Relaxed structures: R-3m Bi4Se3(0001) on Fm-3m Au(111)

4 cells of Bi4Se3(0001) on 9 of Au(111), with [2-1-10] along [10-1]; the film is strained by +2.0% and +2.0% in the plane and −3.3% along its normal. The learned potential PET-MAD placed the film on the substrate, for up to three pairs of terminations. DFT then relaxed up to 6 Å on each side of the interface, with the rest of the substrate held and the rest of the film rigid, and the same atoms of each slab alone.

The interface (45 Au, 16 Bi and 12 Se atoms), relaxed in r2SCAN+rVV10:
73
Lattice="8.722 0 0 -4.361 7.5535 0 0 0 36" pbc="T T F"
Au 0.001 1.676 6.579
Au 2.909 1.676 6.579
Au 5.816 1.676 6.579
Au -1.452 4.194 6.579
Au 1.455 4.194 6.579
Au 4.362 4.194 6.579
Au -2.906 6.712 6.579
Au 0.001 6.712 6.579
Au 2.909 6.712 6.579
Au 1.454 2.514 9.007
Au 4.361 2.514 9.007
Au 7.269 2.514 9.007
Au 0 5.032 9.007
Au 2.907 5.032 9.007
Au 5.815 5.032 9.007
Au -1.454 7.55 9.007
Au 1.454 7.55 9.007
Au 4.361 7.55 9.007
Au 1.454 0.839 11.378
Au 4.361 0.839 11.378
Au 7.268 0.839 11.378
Au 0 3.357 11.378
Au 2.907 3.357 11.378
Au 5.815 3.357 11.378
Au -1.454 5.875 11.378
Au 1.454 5.875 11.378
Au 4.361 5.875 11.378
Au 0.027 1.66 13.721
Au 2.934 1.659 13.712
Au 5.844 1.66 13.707
Au -1.425 4.172 13.739
Au 1.485 4.177 13.741
Au 4.39 4.181 13.712
Au -2.871 6.692 13.724
Au 0.034 6.699 13.739
Au 2.936 6.698 13.721
Au -1.396 2.485 16.117
Au 1.489 2.495 16.111
Au 4.405 2.489 16.07
Au -2.853 5.002 16.12
Au 0.04 5.009 16.112
Au 2.942 5.012 16.111
Au -4.301 7.516 16.101
Au -1.4 7.518 16.12
Au 1.508 7.516 16.117
Bi 2.155 1.257 18.744
Bi 6.497 1.278 18.742
Bi 4.344 5.049 18.744
Bi -0.01 5.035 18.924
Bi 8.686 0.014 20.437
Bi 4.342 0.048 20.518
Bi 2.228 3.743 20.514
Bi 6.485 3.76 20.519
Se 0.064 2.478 22.967
Se 4.425 2.474 22.999
Se 2.241 6.248 22.967
Se -2.116 6.251 22.968
Bi 2.246 1.213 24.459
Bi 6.607 1.213 24.459
Bi 0.065 4.99 24.459
Bi 4.426 4.99 24.459
Se -2.116 3.734 26.234
Se 2.245 3.734 26.234
Se -4.297 7.511 26.234
Se 0.064 7.511 26.234
Bi 0.064 2.477 28.089
Bi 4.425 2.477 28.089
Bi -2.116 6.254 28.089
Bi 2.245 6.254 28.089
Se 2.244 1.217 29.498
Se 6.605 1.217 29.498
Se 0.063 4.994 29.498
Se 4.424 4.994 29.498

The strained slab of R-3m Bi4Se3(0001) alone (16 Bi and 12 Se atoms), relaxed in r2SCAN+rVV10:
28
Lattice="8.722 0 0 -4.361 7.5535 0 0 0 24" pbc="T T F"
Bi 2.151 1.272 6.676
Bi 6.511 1.272 6.676
Bi -0.03 5.049 6.676
Bi 4.331 5.049 6.676
Bi 4.335 0.011 8.353
Bi 8.696 0.011 8.353
Bi 2.155 3.787 8.353
Bi 6.516 3.787 8.353
Se -0.007 2.517 10.826
Se 4.354 2.517 10.826
Se -2.187 6.293 10.826
Se 2.174 6.293 10.826
Bi 2.174 1.257 12.297
Bi 6.535 1.257 12.297
Bi -0.007 5.034 12.297
Bi 4.354 5.034 12.297
Se 4.353 0.001 14.073
Se 8.714 0.001 14.073
Se 2.172 3.778 14.073
Se 6.533 3.778 14.073
Bi -0.008 2.521 15.927
Bi 4.353 2.521 15.927
Bi -2.189 6.298 15.927
Bi 2.172 6.298 15.927
Se 2.171 1.261 17.337
Se 6.533 1.261 17.337
Se -0.009 5.037 17.337
Se 4.352 5.037 17.337

The interface (45 Au, 16 Bi and 12 Se atoms), relaxed in r2SCAN+rVV10:
73
Lattice="8.722 0 0 -4.361 7.5535 0 0 0 35.84" pbc="T T F"
Au 0.001 1.676 6.51
Au 2.909 1.676 6.51
Au 5.816 1.676 6.51
Au -1.452 4.194 6.51
Au 1.455 4.194 6.51
Au 4.362 4.194 6.51
Au -2.906 6.712 6.51
Au 0.001 6.712 6.51
Au 2.909 6.712 6.51
Au 1.454 2.514 8.938
Au 4.361 2.514 8.938
Au 7.269 2.514 8.938
Au 0 5.032 8.938
Au 2.907 5.032 8.938
Au 5.815 5.032 8.938
Au -1.454 7.55 8.938
Au 1.454 7.55 8.938
Au 4.361 7.55 8.938
Au 1.454 0.839 11.309
Au 4.361 0.839 11.309
Au 7.268 0.839 11.309
Au 0 3.357 11.309
Au 2.907 3.357 11.309
Au 5.815 3.357 11.309
Au -1.454 5.875 11.309
Au 1.454 5.875 11.309
Au 4.361 5.875 11.309
Au 5.847 1.667 13.645
Au 4.383 4.186 13.633
Au 0.023 6.702 13.629
Au 2.933 6.705 13.647
Au 0.026 1.663 13.718
Au 2.923 1.669 13.651
Au -1.42 4.177 13.652
Au 1.474 4.182 13.656
Au -2.889 6.708 13.65
Au 4.393 2.508 15.992
Au -2.876 5.013 15.989
Au 0.035 5.02 16.013
Au 2.947 5.013 16.012
Au -1.431 7.546 15.993
Au 1.49 7.54 15.989
Au -1.424 2.505 16.064
Au 1.488 2.509 16.072
Au -4.33 7.53 16.071
Se -0.128 6.617 18.547
Se 6.5 2.808 18.638
Se 4.262 6.693 18.642
Se 2.015 2.803 18.67
Bi 4.254 1.551 20.087
Bi -2.264 5.374 20.069
Bi 2.05 5.371 20.069
Bi -0.118 1.582 20.16
Se 2.133 0.295 21.899
Se 6.389 0.29 21.899
Se 4.244 4.096 21.863
Se -0.096 4.157 21.896
Bi 2.098 2.825 23.718
Bi 6.459 2.825 23.718
Bi -0.083 6.601 23.718
Bi 4.278 6.601 23.718
Se -0.083 1.568 25.174
Se 4.278 1.568 25.174
Se -2.263 5.344 25.174
Se 2.098 5.344 25.174
Bi 2.102 0.311 27.648
Bi 6.463 0.311 27.648
Bi -0.078 4.088 27.648
Bi 4.283 4.088 27.648
Bi 2.102 2.827 29.348
Bi 6.463 2.827 29.348
Bi -0.079 6.604 29.348
Bi 4.282 6.604 29.348

The strained slab of R-3m Bi4Se3(0001) alone (16 Bi and 12 Se atoms), relaxed in r2SCAN+rVV10:
28
Lattice="8.722 0 0 -4.361 7.5535 0 0 0 24" pbc="T T F"
Se 2.075 2.836 6.665
Se 6.436 2.836 6.665
Se -0.105 6.612 6.665
Se 4.256 6.612 6.665
Bi -0.104 1.576 8.074
Bi 4.257 1.576 8.074
Bi -2.285 5.353 8.074
Bi 2.077 5.353 8.074
Se 2.075 0.317 9.929
Se 6.436 0.317 9.929
Se -0.105 4.093 9.929
Se 4.256 4.093 9.929
Bi 2.073 2.831 11.705
Bi 6.434 2.831 11.705
Bi -0.107 6.607 11.705
Bi 4.254 6.607 11.705
Se -0.107 1.574 13.162
Se 4.254 1.574 13.162
Se -2.288 5.35 13.162
Se 2.073 5.35 13.162
Bi 2.078 0.317 15.635
Bi 6.439 0.317 15.635
Bi -0.103 4.093 15.635
Bi 4.258 4.093 15.635
Bi 2.077 2.833 17.335
Bi 6.438 2.833 17.335
Bi -0.103 6.61 17.335
Bi 4.258 6.61 17.335
